Relaxed surfaces of CuAlHg2Se4 (I-42m)

Miller indices refer to the conventional cell with roughly a = 5.8 Å, c = 11.8 Å. A slab's termination, or an adsorbate's site, needn't be the most stable one. Unless it was free, the lattice is the bulk crystal's, which may come from another functional.

A (001) slab (3 Al, 3 Cu, 6 Hg and 12 Se atoms), relaxed in r2SCAN+rVV10:
24
Lattice="5.7955 0 0 0 5.7955 0 0 0 31.9471" pbc="T T F"
Hg 0 2.898 8.375
Se 4.014 1.255 8.649
Se 1.781 4.541 8.649
Cu 0 0 9.887
Al 2.898 2.898 10.07
Se 1.395 1.471 11.317
Se 4.4 4.325 11.317
Hg 2.898 0 12.939
Hg 0 2.898 13.071
Se 4.329 1.424 14.695
Se 1.466 4.372 14.695
Al 0 0 15.974
Cu 2.898 2.898 15.974
Se 1.466 1.424 17.252
Se 4.329 4.372 17.252
Hg 0 2.898 18.876
Hg 2.898 0 19.008
Se 4.4 1.471 20.63
Se 1.395 4.325 20.63
Al 2.898 2.898 21.877
Cu 0 0 22.06
Se 1.781 1.255 23.298
Se 4.014 4.541 23.298
Hg 0 2.898 23.572

A (101) slab (6 Al, 6 Cu, 12 Hg and 24 Se atoms), relaxed in r2SCAN+rVV10:
48
Lattice="5.7955 0 0 0 13.2105 0 0 0 29.764" pbc="T T F"
Se 0.894 4.701 7.537
Se 4.15 11.289 7.668
Cu 0.047 12.67 8.266
Se 1.851 0.708 8.825
Hg 2.772 3.791 8.788
Se 4.331 7.137 8.837
Hg 5.523 9.432 8.902
Al 0.016 5.408 9.605
Al 2.97 11.96 9.634
Se 1.576 10.177 10.534
Se 4.499 3.544 10.551
Hg 0.108 1.181 10.725
Hg 3.032 7.937 10.981
Se 1.477 5.856 11.497
Se 4.372 12.426 11.564
Cu 2.898 4.035 12.312
Cu 0.04 10.665 12.352
Se 1.372 2.269 12.914
Se 4.371 8.884 13.074
Hg 2.877 0.204 13.543
Hg 0.006 6.685 13.537
Se 4.337 4.576 14.18
Se 1.497 11.213 14.192
Al 0.009 2.781 14.838
Al 2.906 9.408 14.926
Se 4.395 0.975 15.572
Se 1.439 7.612 15.584
Hg 2.904 5.503 16.227
Hg 5.775 11.985 16.221
Se 1.473 3.304 16.69
Se 4.27 9.919 16.85
Cu 2.938 1.523 17.412
Cu 0 8.153 17.452
Se 1.474 12.973 18.2
Se 4.374 6.332 18.267
Hg 0.134 4.252 18.783
Hg 3.005 11.007 19.039
Se 4.474 2.012 19.23
Se 1.602 8.644 19.213
Al 0.072 0.228 20.13
Al 2.914 6.78 20.159
Hg 2.625 2.757 20.862
Se 1.433 5.051 20.927
Se 4.749 11.48 20.939
Hg 5.67 8.397 20.976
Cu 2.945 12.729 21.498
Se 1.253 0.899 22.096
Se 3.792 7.487 22.227

A (110) slab (3 Al, 3 Cu, 6 Hg and 12 Se atoms), relaxed in r2SCAN+rVV10 with the first 8 atoms held:
24
Lattice="7.2129 0 0 -2.5564 6.7447 0 0 0 24.3909" pbc="T T F"
Al 0 0 11.168
Se 0.109 2.408 11.168
Cu 2.328 3.372 11.168
Se 2.444 5.79 11.168
Hg 3.606 0 13.217
Se 3.38 2.646 13.223
Hg -1.278 3.372 13.217
Se -1.504 6.018 13.211
Se 0.14 2.437 6.826
Se 2.427 5.75 6.826
Cu 6.88 0.23 7.623
Al 2.042 3.57 7.615
Hg -1.165 3.302 8.951
Hg 1.157 6.664 8.951
Se 3.474 2.581 9.2
Se -1.432 5.968 9.195
Se 0.124 2.365 15.266
Al 2.336 3.367 15.291
Se 2.489 5.79 15.266
Cu -2.398 6.635 15.408
Hg 3.189 0.045 16.75
Hg 5.745 3.747 16.75
Se 3.379 2.647 17.28
Se -1.644 6.115 17.611

A (102) slab (5 Al, 5 Cu, 10 Hg and 20 Se atoms), relaxed in r2SCAN+rVV10:
40
Lattice="5.7955 0 0 0 16.5915 0 0 0 22.7267" pbc="T T F"
Se 4.474 1.93 6.776
Se 4.281 6.376 7.101
Se 4.503 10.142 7.065
Se 4.134 14.661 7.184
Hg 5.512 4.086 7.642
Cu 5.382 0.001 7.713
Hg 5.407 12.517 7.744
Al 5.471 8.175 7.917
Hg 3.167 2.115 9.008
Se 1.548 16.537 9.059
Cu 3.173 6.21 9.227
Hg 2.906 10.42 9.226
Al 2.961 14.608 9.247
Se 1.567 8.118 9.291
Se 1.624 4.321 9.425
Se 1.542 12.647 9.493
Hg 0.036 0.155 11.179
Se 4.373 14.51 11.224
Se 4.441 6.115 11.29
Se 4.441 2.379 11.437
Al 0.198 4.247 11.363
Cu 5.778 12.543 11.363
Hg 0.036 8.339 11.548
Se 4.373 10.575 11.503
Se 1.542 12.439 13.234
Se 1.624 4.173 13.302
Se 1.567 0.376 13.435
Cu 3.173 2.285 13.5
Al 2.961 10.477 13.48
Hg 2.906 14.666 13.5
Hg 3.167 6.379 13.718
Se 1.548 8.549 13.667
Al 5.471 0.319 14.809
Cu 5.382 8.493 15.014
Hg 5.407 12.569 14.982
Hg 5.512 4.408 15.084
Se 4.134 10.424 15.542
Se 4.281 2.119 15.626
Se 4.503 14.943 15.662
Se 4.474 6.564 15.95

A (110) slab (3 Al, 3 Cu, 6 Hg and 12 Se atoms), relaxed in r2SCAN+rVV10:
24
Lattice="7.2129 0 0 -2.5564 6.7447 0 0 0 26.434" pbc="T T F"
Se 3.253 2.724 6.952
Hg 5.509 2.74 7.832
Se 2.348 5.926 8.748
Al 2.45 3.555 9.011
Se 0.289 2.315 9.223
Cu 4.314 6.722 9.709
Hg 3.903 0.129 10.94
Se 3.379 2.758 11.128
Se -1.292 6.014 11.24
Hg -1.254 3.369 11.271
Se 0.235 2.399 13.217
Cu 2.394 3.534 13.217
Se 2.473 5.948 13.217
Al -2.45 6.719 13.217
Hg -1.254 3.369 15.163
Se -1.292 6.014 15.194
Se 3.379 2.758 15.306
Hg 3.903 0.129 15.494
Cu 4.314 6.722 16.725
Se 0.289 2.315 17.211
Al 2.45 3.555 17.423
Se 2.348 5.926 17.686
Hg 5.509 2.74 18.602
Se 3.253 2.724 19.482

A (001) slab (4 Al, 4 Cu, 8 Hg and 16 Se atoms), relaxed in r2SCAN+rVV10 with the first 10 atoms held:
32
Lattice="5.7955 0 0 0 5.7955 0 0 0 37.8828" pbc="T T F"
Al 0 0 15.974
Cu 2.898 2.898 15.974
Se 1.445 1.445 17.252
Se 4.351 4.351 17.252
Hg 2.898 0 18.941
Hg 0 2.898 18.941
Se 4.342 1.453 20.631
Se 1.453 4.342 20.631
Cu 0 0 21.909
Al 2.898 2.898 21.909
Hg 0 2.898 8.365
Se 4.016 1.253 8.649
Se 1.779 4.543 8.649
Cu 0 0 9.887
Al 2.898 2.898 10.068
Se 1.389 1.478 11.317
Se 4.407 4.317 11.317
Hg 2.898 0 12.917
Hg 0 2.898 13.094
Se 4.319 1.414 14.694
Se 1.476 4.381 14.694
Se 1.422 1.483 23.189
Se 4.374 4.312 23.189
Hg 2.898 0 24.789
Hg 0 2.898 24.965
Se 4.287 1.419 26.566
Se 1.509 4.376 26.566
Al 0 0 27.815
Cu 2.898 2.898 27.996
Se 1.119 1.645 29.234
Se 4.677 4.15 29.234
Hg 2.898 0 29.518
